Relaxed point defects in OC35Al2Si34 (Pmm2)

Each is one defect in a periodic cell, named by the atoms that it adds and removes. Nearby atoms may have rearranged, and its site needn't be the most stable one. Unless it was free, the lattice is the bulk crystal's, which may come from another functional.

One interstitial C atom (Al4C71O2Si68, charge +4), loosely relaxed in r2SCAN:
145
Lattice="0 0 8.7316 9.2519 0 0 0 18.5159 0" pbc="T T T"
C 0.002 3.089 0.009
C 3.087 3.089 0.042
C 6.168 3.088 0.041
C 0.001 6.194 0.019
C 3.086 6.19 0.02
C 6.168 6.191 0.018
C 0.001 9.271 0.013
C 3.084 9.264 0.014
C 6.169 9.265 0.012
C 3.083 12.336 0.004
C 6.169 12.336 0.003
C 0.001 12.352 0.004
C 0 15.467 0.005
Si 4.627 3.233 1.049
Si 4.626 15.332 1.041
Si 4.626 18.389 0.979
Al 1.565 0 1.086
Al 7.686 0 1.085
Si 1.529 3.159 1.102
Si 7.726 3.158 1.102
Si 1.541 6.221 1.104
Si 4.628 6.223 1.094
Si 7.713 6.221 1.102
Si 1.542 9.272 1.099
Si 4.628 9.265 1.096
Si 7.71 9.271 1.097
Si 1.543 12.322 1.089
Si 4.626 12.309 1.086
Si 7.709 12.322 1.088
Si 1.546 15.383 1.088
Si 7.705 15.384 1.086
C 4.625 16.879 2.102
C 1.486 1.619 2.202
C 7.766 1.619 2.201
C 4.627 4.643 2.222
C 1.539 4.668 2.196
C 7.716 4.668 2.195
C 1.543 7.734 2.2
C 4.626 7.725 2.202
C 7.711 7.734 2.197
C 1.542 10.804 2.192
C 4.626 10.795 2.192
C 7.711 10.804 2.189
C 1.54 13.872 2.182
C 4.625 13.856 2.179
C 7.713 13.873 2.18
C 1.523 16.93 2.222
C 7.728 16.93 2.221
C 4.624 1.366 2.38
Si 0 1.687 3.244
Si 3.097 16.825 3.182
Si 6.154 16.826 3.182
Si 9.251 16.823 3.211
Si 2.93 1.745 3.264
Si 6.322 1.742 3.264
Si 0.001 4.688 3.286
Si 3.069 4.709 3.292
Si 6.187 4.708 3.291
Si 0 7.744 3.284
Si 3.083 7.749 3.286
Si 6.171 7.749 3.285
Si 0 10.797 3.275
Si 3.084 10.796 3.277
Si 6.169 10.795 3.275
Si 0 13.849 3.267
Si 3.085 13.84 3.262
Si 6.168 13.84 3.261
C 4.623 0.464 3.569
C 3.349 0.069 4.209
C 5.901 0.063 4.202
O 0 0.05 4.251
C 0.002 3.109 4.412
C 3.072 3.155 4.396
C 6.181 3.154 4.395
C 0.002 6.19 4.39
C 3.084 6.205 4.387
C 6.17 6.204 4.386
C 0.001 9.269 4.379
C 3.084 9.271 4.38
C 6.169 9.27 4.378
C 0.001 12.343 4.371
C 3.083 12.34 4.373
C 6.168 12.34 4.372
C 0 15.429 4.394
C 3.089 15.416 4.371
C 6.161 15.415 4.369
Al 1.593 0.025 5.441
Al 7.665 0.024 5.442
Si 4.627 3.136 5.473
Si 1.538 3.161 5.503
Si 7.716 3.161 5.501
Si 1.544 6.221 5.477
Si 4.628 6.214 5.47
Si 7.71 6.221 5.475
Si 1.542 9.271 5.466
Si 4.627 9.27 5.463
Si 7.711 9.272 5.464
Si 1.541 12.322 5.458
Si 4.627 12.324 5.459
Si 7.711 12.322 5.456
Si 1.549 15.384 5.462
Si 4.626 15.38 5.456
Si 7.702 15.383 5.461
Si 4.628 18.5 5.685
C 1.543 13.871 6.547
C 7.71 13.87 6.545
C 1.545 16.94 6.538
C 7.704 16.939 6.536
C 1.55 1.61 6.569
C 4.627 1.592 6.567
C 7.704 1.61 6.567
C 4.628 4.646 6.568
C 1.545 4.669 6.579
C 7.709 4.67 6.577
C 1.543 7.736 6.567
C 4.626 7.729 6.564
C 7.711 7.736 6.564
C 1.542 10.804 6.558
C 4.626 10.802 6.557
C 7.711 10.804 6.556
C 4.626 13.875 6.552
C 4.625 16.917 6.563
Si -0.001 16.881 7.538
Si 0.001 1.645 7.568
Si 0 7.746 7.648
Si 3.086 7.743 7.649
Si 6.169 7.743 7.647
Si 0 10.801 7.641
Si 3.084 10.794 7.643
Si 6.169 10.795 7.641
Si 3.078 13.848 7.633
Si 6.174 13.848 7.631
Si 0 13.86 7.627
Si 3.072 16.932 7.647
Si 6.18 16.932 7.646
Si 3.085 1.567 7.663
Si 6.168 1.566 7.662
Si 0.001 4.687 7.652
Si 3.088 4.682 7.656
Si 6.167 4.683 7.655
O 0.001 0.027 8.603
C 3.115 0 8.665
C 6.137 -0.001 8.663
C 3.072 15.405 8.724
C 6.178 15.405 8.722

One interstitial C atom (Al4C71O2Si68, charge -2), loosely relaxed in r2SCAN:
145
Lattice="0 0 8.7316 9.2519 0 0 0 18.5159 0" pbc="T T T"
C 0.004 3.107 0.009
C 6.138 3.145 0.021
C 0.003 15.41 0.008
C 6.137 15.372 0.021
Al 1.599 0.001 1.072
Si 4.624 0 1.053
Al 7.669 0 1.094
Si 1.572 3.123 1.064
Si 4.62 3.112 1.098
Si 7.694 3.12 1.085
Si 1.543 6.182 1.089
Si 4.624 6.175 1.093
Si 7.709 6.183 1.089
Si 1.542 9.258 1.088
Si 4.626 9.258 1.088
Si 7.71 9.258 1.087
Si 1.543 12.334 1.089
Si 4.624 12.341 1.093
Si 7.709 12.333 1.089
Si 1.572 15.393 1.064
Si 4.62 15.404 1.098
Si 7.694 15.396 1.085
C 1.574 1.648 2.127
C 4.639 1.567 2.147
C 1.574 16.869 2.127
C 4.639 16.949 2.147
C 7.724 1.642 2.164
C 1.543 4.663 2.178
C 4.621 4.654 2.197
C 7.71 4.666 2.18
C 1.542 7.726 2.178
C 4.626 7.723 2.18
C 7.71 7.727 2.178
C 1.542 10.79 2.178
C 4.625 10.793 2.18
C 7.71 10.79 2.178
C 1.543 13.854 2.177
C 4.621 13.863 2.197
C 7.71 13.85 2.18
C 7.724 16.874 2.164
Si 3.094 1.535 3.243
Si 6.192 1.544 3.244
Si 0.047 1.602 3.162
Si 0.047 16.913 3.163
Si 3.094 16.982 3.243
Si 6.192 16.972 3.245
Si 3.078 4.634 3.276
Si 6.171 4.634 3.274
Si 9.25 4.628 3.276
Si 0 7.717 3.269
Si 3.083 7.717 3.271
Si 6.168 7.717 3.27
Si 0 10.799 3.269
Si 3.083 10.8 3.271
Si 6.168 10.799 3.27
Si 3.077 13.883 3.276
Si 6.171 13.883 3.274
Si 9.25 13.888 3.276
C 0.271 0 3.961
C 3.192 0.001 4.291
C 6.152 0 4.287
C 3.083 3.096 4.357
C 6.169 3.098 4.358
C 9.249 3.089 4.376
C 0.001 6.186 4.361
C 3.082 6.187 4.364
C 6.169 6.187 4.362
C 0 9.258 4.361
C 3.083 9.258 4.362
C 6.168 9.258 4.362
C 0 12.33 4.361
C 3.082 12.33 4.364
C 6.169 12.329 4.362
C 3.083 15.42 4.357
C 6.168 15.418 4.358
C 9.249 15.427 4.376
O 9.056 0.004 5.318
Al 1.601 0.001 5.435
Si 4.636 0 5.397
Si 4.626 3.089 5.438
Si 4.627 12.339 5.45
Si 4.625 15.428 5.438
Si 1.546 3.086 5.46
Si 7.699 3.089 5.468
Si 1.541 6.182 5.453
Si 4.627 6.178 5.45
Si 7.71 6.183 5.453
Si 1.541 9.258 5.454
Si 4.626 9.258 5.453
Si 7.71 9.258 5.454
Si 1.541 12.334 5.453
Si 7.71 12.333 5.453
Si 1.545 15.431 5.46
Si 7.699 15.427 5.468
Al 7.423 0 5.707
C 4.628 1.566 6.517
C 4.629 4.649 6.532
C 1.545 4.661 6.537
C 7.709 4.664 6.54
C 1.542 7.726 6.546
C 4.626 7.722 6.545
C 7.709 7.726 6.546
C 1.542 10.791 6.545
C 4.626 10.794 6.544
C 7.709 10.79 6.545
C 1.545 13.856 6.537
C 4.629 13.868 6.532
C 7.708 13.852 6.54
C 4.628 16.95 6.517
C 1.558 1.629 6.606
C 1.557 16.888 6.605
C 7.642 1.681 6.685
C 7.643 16.835 6.684
Si 3.097 1.56 7.626
Si 9.247 1.648 7.562
Si 0.001 4.641 7.623
Si 3.091 4.64 7.625
Si 6.164 4.642 7.633
Si 0 7.718 7.635
Si 3.084 7.717 7.637
Si 6.167 7.718 7.638
Si 0 10.799 7.635
Si 3.084 10.799 7.637
Si 6.167 10.798 7.637
Si 0.001 13.875 7.623
Si 3.091 13.877 7.625
Si 6.163 13.874 7.633
Si 9.246 16.869 7.562
Si 3.097 16.957 7.626
Si 6.117 1.59 7.682
Si 6.118 16.926 7.682
C 3.141 0 8.644
O 9.251 0 8.583
C 6.114 0 8.666
C 3.111 3.128 8.717
C 0 6.183 8.728
C 3.086 6.186 8.728
C 6.166 6.189 8.73
C 0 9.258 8.728
C 3.084 9.258 8.728
C 6.168 9.258 8.728
C 0 12.333 8.728
C 3.086 12.331 8.727
C 6.165 12.328 8.73
C 3.11 15.389 8.717

One interstitial C atom (Al4C71O2Si68, charge +1, atomic moments summing to 0.5 μB), loosely relaxed in r2SCAN:
145
Lattice="0 0 8.7316 9.2519 0 0 0 18.5159 0" pbc="T T T"
C 3.08 12.342 0.007
C 6.162 12.335 0.008
C 9.248 12.34 0.008
C 3.073 15.429 0.014
C 6.152 15.407 0.02
C 9.245 15.428 0.042
Si 1.627 3.304 0.88
Al 1.543 18.406 1.009
Si 4.634 -0.001 1.058
Si 4.649 3.118 1.061
Si 7.719 3.116 1.105
Si 1.553 6.221 1.07
Si 4.633 6.192 1.082
Si 7.716 6.194 1.081
Si 1.544 9.27 1.084
Si 4.628 9.265 1.088
Si 7.713 9.263 1.086
Si 1.54 12.33 1.095
Si 4.621 12.337 1.099
Si 7.703 12.329 1.097
Si 1.542 15.393 1.115
Si 4.616 15.412 1.099
Si 7.686 15.4 1.114
Al 7.647 18.506 1.1
C 1.939 1.863 1.89
C 4.674 1.562 2.137
C 7.687 1.595 2.212
C 4.635 4.641 2.171
C 1.558 4.663 2.159
C 7.717 4.651 2.171
C 1.549 7.732 2.176
C 4.631 7.725 2.176
C 7.716 7.725 2.172
C 1.541 10.799 2.186
C 4.625 10.8 2.186
C 7.709 10.796 2.184
C 1.536 13.864 2.197
C 4.616 13.878 2.194
C 7.701 13.863 2.193
C 7.712 16.912 2.225
C 4.617 16.958 2.154
C 1.506 16.913 2.255
C 1.29 1.144 2.752
Si -0.001 4.625 3.249
Si 9.212 16.834 3.241
Si 3.227 1.549 3.321
Si 6.147 1.549 3.272
Si 3.101 4.646 3.26
Si 6.176 4.647 3.265
Si 0.004 7.722 3.26
Si 3.092 7.73 3.266
Si 6.176 7.732 3.26
Si 3.084 10.8 3.276
Si 6.166 10.801 3.275
Si 9.25 10.795 3.272
Si 3.079 13.872 3.286
Si 6.158 13.874 3.283
Si 9.242 13.859 3.28
Si 3.104 16.961 3.281
Si 6.144 16.965 3.274
Si 8.977 1.51 3.448
C 6.123 0.001 4.304
C 0.011 6.165 4.344
C 6.181 6.192 4.343
C 3.159 18.496 4.32
C 3.092 3.099 4.36
C 6.168 3.101 4.361
C 9.23 3.072 4.406
C 3.095 6.184 4.35
C 0.002 9.255 4.362
C 3.087 9.262 4.365
C 6.17 9.263 4.363
C 3.08 12.337 4.374
C 6.162 12.339 4.373
C 9.247 12.335 4.374
C 3.077 15.418 4.374
C 6.154 15.421 4.374
C 9.237 15.415 4.41
O 9.103 18.441 4.389
Si 1.55 6.197 5.434
Si 4.647 6.203 5.43
Si 7.716 6.197 5.435
Si 4.644 18.502 5.443
Si 1.553 3.103 5.462
Si 4.638 3.114 5.452
Si 7.678 3.121 5.49
Si 1.544 9.264 5.451
Si 4.629 9.268 5.453
Si 7.712 9.263 5.451
Si 1.54 12.329 5.461
Si 4.622 12.339 5.464
Si 7.703 12.326 5.462
Si 1.545 15.4 5.475
Si 4.616 15.413 5.462
Si 7.681 15.391 5.482
Al 1.575 18.511 5.454
Al 7.596 18.473 5.544
C 4.639 1.563 6.509
C 1.554 4.663 6.521
C 4.662 4.671 6.509
C 7.71 4.669 6.535
C 1.547 7.725 6.537
C 4.634 7.728 6.539
C 7.715 7.724 6.537
C 4.621 16.951 6.538
C 1.528 1.601 6.574
C 7.72 1.601 6.593
C 1.541 10.798 6.55
C 4.625 10.802 6.552
C 7.708 10.795 6.551
C 1.537 13.865 6.557
C 4.619 13.88 6.56
C 7.699 13.858 6.56
C 1.515 16.916 6.59
C 7.696 16.88 6.622
Si 3.109 1.575 7.6
Si 6.157 1.553 7.64
Si 0.002 1.655 7.568
Si 0 4.677 7.599
Si 3.131 4.697 7.569
Si 6.179 4.655 7.633
Si 0.004 7.733 7.624
Si 3.091 7.74 7.627
Si 6.173 7.727 7.632
Si 3.083 10.804 7.64
Si 6.166 10.798 7.641
Si 9.251 10.799 7.636
Si 3.077 13.877 7.649
Si 9.245 13.861 7.64
Si 9.236 16.824 7.566
Si 3.086 16.966 7.633
Si 6.158 13.869 7.652
Si 6.14 16.944 7.66
O -0.001 0.042 8.642
C 3.166 3.175 8.615
C 3.125 0.032 8.663
C 0.005 3.109 8.721
C 6.192 3.103 8.725
C 0.008 6.187 8.719
C 3.095 6.198 8.712
C 6.174 6.186 8.726
C 0.002 9.263 8.728
C 3.087 9.268 8.729
C 6.17 9.26 8.73
C 6.12 18.512 8.658

One interstitial C atom (Al4C71O2Si68, charge +3, atomic moments summing to 0.5 μB), relaxed in r2SCAN:
145
Lattice="0 0 8.7316 9.2519 0 0 0 18.5159 0" pbc="T T T"
C 0.001 3.089 0.019
C 0 6.192 0.02
C 3.087 6.188 0.022
C 6.166 6.188 0.022
C 0 9.27 0.011
C 3.085 9.264 0.011
C 6.168 9.264 0.012
C 3.085 12.337 0.001
C 6.169 12.337 0.002
C 0.001 12.352 0.002
C 3.094 3.083 0.05
C 6.16 3.083 0.051
Si 4.627 15.356 1.049
Si 4.627 18.421 0.992
Si 1.533 3.149 1.107
Si 7.72 3.149 1.107
Si 4.626 3.172 1.109
Si 1.541 6.215 1.105
Si 4.626 6.211 1.103
Si 7.711 6.215 1.105
Si 1.542 9.27 1.097
Si 4.626 9.264 1.097
Si 7.711 9.27 1.098
Si 1.544 12.325 1.087
Si 4.626 12.317 1.087
Si 7.71 12.326 1.088
Si 1.547 15.392 1.085
Si 7.707 15.392 1.086
Al 1.57 18.512 1.083
Al 7.682 18.512 1.083
C 4.627 16.9 2.109
C 1.491 1.614 2.206
C 7.761 1.614 2.207
C 4.627 4.646 2.223
C 1.54 4.666 2.197
C 7.714 4.666 2.198
C 1.543 7.733 2.198
C 4.626 7.725 2.202
C 7.71 7.733 2.199
C 1.542 10.803 2.188
C 4.627 10.796 2.191
C 7.71 10.803 2.189
C 1.541 13.871 2.177
C 4.627 13.862 2.177
C 7.713 13.872 2.177
C 1.523 16.924 2.214
C 7.729 16.924 2.214
C 4.626 1.392 2.305
Si 0 1.673 3.247
Si 0 16.824 3.199
Si 3.1 16.864 3.2
Si 6.153 16.864 3.2
Si 2.946 1.723 3.273
Si 6.307 1.723 3.272
Si 0.001 4.68 3.288
Si 3.071 4.701 3.294
Si 6.181 4.701 3.295
Si 0.001 7.739 3.285
Si 3.083 7.744 3.287
Si 6.169 7.744 3.288
Si 0.001 10.798 3.273
Si 3.084 10.797 3.276
Si 6.168 10.797 3.277
Si 3.086 13.849 3.262
Si 6.168 13.849 3.263
Si 0.001 13.854 3.262
C 4.626 0.575 3.62
C 3.317 0.037 4.199
C 5.935 0.037 4.197
O 0 0.058 4.248
C 0.001 3.105 4.412
C 3.073 3.15 4.396
C 6.18 3.149 4.396
C 0 6.188 4.392
C 3.083 6.202 4.389
C 6.169 6.202 4.39
C 0 9.267 4.377
C 3.084 9.269 4.378
C 6.168 9.269 4.379
C 0.001 12.343 4.369
C 3.085 12.338 4.369
C 6.169 12.338 4.37
C 0.001 15.428 4.388
C 3.091 15.411 4.36
C 6.162 15.412 4.361
Al 1.61 0.038 5.437
Al 7.641 0.038 5.436
Si 4.626 15.386 5.446
Si 4.626 3.126 5.473
Si 1.538 3.155 5.504
Si 7.715 3.154 5.504
Si 1.544 6.215 5.48
Si 4.626 6.205 5.477
Si 7.708 6.215 5.48
Si 1.542 9.271 5.464
Si 4.626 9.268 5.465
Si 7.711 9.271 5.465
Si 1.543 12.326 5.455
Si 4.626 12.328 5.458
Si 7.71 12.326 5.456
Si 1.554 15.389 5.453
Si 7.7 15.389 5.454
Si 4.626 18.505 5.651
C 1.544 13.872 6.542
C 4.627 13.877 6.549
C 7.71 13.872 6.543
C 1.546 16.942 6.528
C 4.626 16.923 6.55
C 7.706 16.942 6.529
C 1.543 1.614 6.577
C 4.626 1.588 6.563
C 7.708 1.614 6.577
C 4.627 4.642 6.572
C 1.546 4.667 6.581
C 7.707 4.667 6.581
C 1.542 7.734 6.566
C 4.626 7.727 6.565
C 7.71 7.735 6.566
C 1.542 10.803 6.554
C 4.627 10.801 6.556
C 7.71 10.803 6.555
Si 0 16.881 7.528
Si 0 1.646 7.575
Si 0 7.742 7.649
Si 0.001 10.803 7.639
Si 3.084 10.797 7.642
Si 6.169 10.797 7.642
Si 0.001 13.866 7.624
Si 3.08 13.856 7.632
Si 6.173 13.856 7.632
Si 3.074 16.939 7.637
Si 6.178 16.939 7.637
Si 3.085 1.562 7.664
Si 6.167 1.562 7.664
Si 0.001 4.679 7.656
Si 3.091 4.667 7.667
Si 6.162 4.668 7.667
Si 3.085 7.737 7.651
Si 6.168 7.737 7.652
O 0 0.028 8.6
C 3.076 15.409 8.72
C 6.177 15.41 8.72
C 0.001 15.464 8.729
C 3.115 18.509 8.656
C 6.138 18.509 8.655

One interstitial C atom (Al4C71O2Si68, charge -1, atomic moments summing to 0.6 μB), relaxed in r2SCAN:
145
Lattice="0 0 8.7316 9.2519 0 0 0 18.5159 0" pbc="T T T"
C 0 3.121 0.019
C 6.137 3.138 0.004
C 0 15.395 0.019
C 6.137 15.379 0.004
Al 1.595 0 1.074
Si 4.626 0 1.055
Al 7.658 0 1.077
Si 1.573 3.141 1.069
Si 4.624 3.118 1.1
Si 7.682 3.139 1.074
Si 1.544 6.191 1.089
Si 4.626 6.181 1.092
Si 7.709 6.19 1.09
Si 1.543 9.258 1.087
Si 4.627 9.258 1.087
Si 7.711 9.258 1.088
Si 1.544 12.325 1.089
Si 4.626 12.336 1.092
Si 7.709 12.326 1.09
Si 1.573 15.375 1.069
Si 4.624 15.398 1.1
Si 7.682 15.377 1.074
C 7.696 1.65 2.138
C 1.562 1.653 2.131
C 1.562 16.863 2.131
C 7.696 16.867 2.138
C 4.627 1.564 2.153
C 1.545 4.669 2.18
C 4.626 4.654 2.197
C 7.708 4.668 2.181
C 1.543 7.728 2.18
C 4.627 7.723 2.18
C 7.71 7.728 2.18
C 1.543 10.788 2.18
C 4.627 10.793 2.18
C 7.71 10.788 2.18
C 1.545 13.847 2.18
C 7.708 13.848 2.181
C 4.626 13.863 2.197
C 4.627 16.952 2.153
Si 0.007 1.677 3.112
Si 0.007 16.84 3.112
Si 3.077 1.554 3.243
Si 6.176 1.553 3.245
Si 3.077 16.963 3.243
Si 6.176 16.964 3.245
Si 0.001 4.646 3.273
Si 3.081 4.644 3.276
Si 6.171 4.643 3.277
Si 0.001 7.721 3.27
Si 3.085 7.72 3.27
Si 6.168 7.72 3.27
Si 0.001 10.796 3.27
Si 3.085 10.796 3.27
Si 6.168 10.796 3.27
Si 0.001 13.87 3.273
Si 3.081 13.873 3.276
Si 6.171 13.873 3.277
C 0.031 0 3.837
C 3.1 0 4.292
C 6.149 0 4.294
C 0.001 3.092 4.376
C 3.082 3.1 4.359
C 6.17 3.099 4.359
C 0.001 6.188 4.365
C 3.083 6.189 4.364
C 6.17 6.189 4.364
C 0 9.258 4.364
C 3.085 9.258 4.363
C 6.168 9.258 4.363
C 0.001 12.328 4.365
C 3.083 12.327 4.364
C 6.17 12.328 4.364
C 0.001 15.424 4.376
C 3.082 15.416 4.358
C 6.17 15.417 4.359
O 9.229 0.001 5.221
Si 4.622 0 5.402
Si 4.626 3.097 5.439
Si 4.627 6.184 5.449
Si 4.627 12.333 5.449
Si 4.626 15.419 5.438
Si 1.551 3.101 5.467
Si 7.701 3.099 5.467
Si 1.544 6.189 5.453
Si 7.709 6.189 5.454
Si 1.543 9.258 5.454
Si 4.627 9.258 5.453
Si 7.709 9.258 5.454
Si 1.544 12.327 5.453
Si 7.709 12.328 5.454
Si 1.551 15.416 5.467
Si 7.701 15.417 5.467
Al 1.695 0 5.639
Al 7.527 0.001 5.66
C 4.625 1.567 6.512
C 1.545 4.663 6.541
C 4.628 4.651 6.531
C 7.709 4.663 6.541
C 1.543 7.726 6.547
C 4.627 7.722 6.545
C 7.71 7.726 6.547
C 1.543 10.79 6.546
C 4.627 10.794 6.545
C 7.711 10.79 6.547
C 1.545 13.853 6.54
C 4.628 13.866 6.531
C 7.709 13.854 6.541
C 4.625 16.949 6.512
C 1.569 1.657 6.652
C 7.676 1.661 6.66
C 1.569 16.859 6.652
C 7.676 16.856 6.659
Si 9.25 1.669 7.59
Si 3.093 4.65 7.627
Si 6.161 4.649 7.629
Si 0.001 4.655 7.625
Si 0.001 7.722 7.635
Si 3.086 7.722 7.636
Si 6.167 7.722 7.637
Si 0.001 10.794 7.635
Si 3.086 10.795 7.636
Si 6.167 10.795 7.637
Si 0.001 13.862 7.625
Si 3.093 13.867 7.627
Si 6.161 13.867 7.629
Si 9.25 16.847 7.59
Si 3.117 1.579 7.657
Si 6.13 1.582 7.663
Si 3.117 16.938 7.657
Si 6.13 16.935 7.663
O -0.001 0 8.6
C 3.142 0 8.653
C 6.11 0 8.654
C 3.114 3.138 8.73
C 0.001 6.187 8.73
C 3.086 6.188 8.728
C 6.167 6.189 8.729
C 0.001 9.258 8.729
C 3.085 9.258 8.729
C 6.169 9.258 8.729
C 0 12.329 8.73
C 3.086 12.328 8.728
C 6.167 12.328 8.729
C 3.114 15.379 8.73

One interstitial Si atom (Al4C70O2Si69, charge +4), relaxed in r2SCAN:
145
Lattice="0 0 8.7316 9.2519 0 0 0 18.5159 0" pbc="T T T"
C 0.002 3.086 0.011
C 3.086 3.093 0.009
C 6.169 3.092 0.009
C 0.001 6.184 0.009
C 3.086 6.184 0.009
C 6.169 6.184 0.009
C 0.001 9.259 0.008
C 3.085 9.259 0.008
C 6.169 9.259 0.008
C 0.001 12.333 0.009
C 3.086 12.333 0.008
C 6.169 12.333 0.009
C 0.002 15.432 0.01
C 3.086 15.424 0.009
C 6.169 15.425 0.009
Si 4.628 18.513 0.818
Al 1.56 0.001 1.072
Al 7.693 0.001 1.072
Si 1.54 3.152 1.087
Si 4.627 3.163 1.057
Si 7.716 3.152 1.087
Si 1.543 6.211 1.092
Si 4.627 6.205 1.089
Si 7.711 6.211 1.092
Si 1.542 9.259 1.094
Si 4.627 9.259 1.092
Si 7.711 9.259 1.094
Si 1.543 12.306 1.092
Si 4.627 12.311 1.089
Si 7.712 12.306 1.092
Si 1.539 15.365 1.087
Si 4.627 15.353 1.056
Si 7.716 15.365 1.087
C 4.627 1.52 2.183
C 1.501 1.608 2.195
C 7.753 1.608 2.195
C 4.628 4.633 2.194
C 1.543 4.659 2.183
C 7.713 4.658 2.183
C 1.543 7.725 2.191
C 4.627 7.72 2.192
C 7.711 7.725 2.191
C 1.543 10.792 2.191
C 4.627 10.797 2.192
C 7.711 10.792 2.191
C 1.543 13.858 2.183
C 4.628 13.884 2.194
C 7.713 13.859 2.183
C 1.501 16.909 2.195
C 7.753 16.91 2.195
C 4.627 17 2.18
Si 4.628 0.002 3.19
Si 0.001 1.684 3.22
Si 0.001 16.833 3.22
Si 2.953 1.716 3.272
Si 6.301 1.715 3.271
Si 0.002 4.68 3.268
Si 3.078 4.695 3.271
Si 6.177 4.695 3.272
Si 0.001 7.732 3.275
Si 3.084 7.735 3.277
Si 6.17 7.735 3.277
Si 0.001 10.785 3.275
Si 3.084 10.782 3.277
Si 6.17 10.782 3.277
Si 0.002 13.837 3.267
Si 3.078 13.822 3.271
Si 6.177 13.822 3.271
Si 2.952 16.803 3.272
Si 6.302 16.804 3.272
O 0.001 0 4.241
C 3.172 0 4.26
C 6.083 0 4.26
C 0.002 3.098 4.392
C 3.08 3.14 4.385
C 6.175 3.139 4.385
C 0.001 6.181 4.376
C 3.086 6.191 4.375
C 6.169 6.191 4.375
C 0.001 9.259 4.375
C 3.086 9.259 4.374
C 6.168 9.259 4.374
C 0.001 12.336 4.376
C 3.086 12.326 4.375
C 6.168 12.326 4.375
C 0.002 15.418 4.391
C 3.08 15.377 4.384
C 6.175 15.378 4.384
Al 1.555 0.001 5.46
Al 7.699 0.001 5.459
Si 4.627 3.141 5.461
Si 1.535 3.152 5.484
Si 7.72 3.152 5.484
Si 1.544 6.209 5.462
Si 4.627 6.203 5.462
Si 7.71 6.209 5.462
Si 1.543 9.258 5.46
Si 4.627 9.259 5.46
Si 7.71 9.259 5.46
Si 1.544 12.307 5.462
Si 4.627 12.314 5.462
Si 7.71 12.308 5.462
Si 1.535 15.365 5.483
Si 4.627 15.377 5.461
Si 7.72 15.365 5.483
Si 4.629 0 5.615
C 4.627 1.588 6.535
C 4.627 16.929 6.535
C 1.53 1.605 6.556
C 7.724 1.605 6.556
C 4.628 4.643 6.558
C 1.544 4.661 6.56
C 7.711 4.661 6.56
C 1.544 7.725 6.557
C 4.627 7.722 6.557
C 7.71 7.725 6.557
C 1.544 10.792 6.556
C 4.627 10.795 6.557
C 7.71 10.792 6.556
C 1.544 13.856 6.559
C 4.628 13.874 6.557
C 7.711 13.856 6.559
C 1.53 16.913 6.555
C 7.724 16.912 6.555
Si 3.07 1.587 7.621
Si 6.185 1.587 7.62
Si 0.001 1.664 7.562
Si 0.002 4.679 7.638
Si 3.086 4.673 7.644
Si 6.17 4.673 7.644
Si 0.001 7.732 7.639
Si 3.086 7.732 7.642
Si 6.168 7.732 7.642
Si 0.001 10.785 7.639
Si 3.086 10.785 7.642
Si 6.168 10.785 7.642
Si 0.002 13.838 7.637
Si 3.086 13.844 7.643
Si 6.17 13.844 7.644
Si 0.001 16.853 7.562
Si 3.069 16.93 7.62
Si 6.185 16.93 7.62
O 0.001 0.001 8.609
C 3.092 0 8.615
C 6.164 0.001 8.614
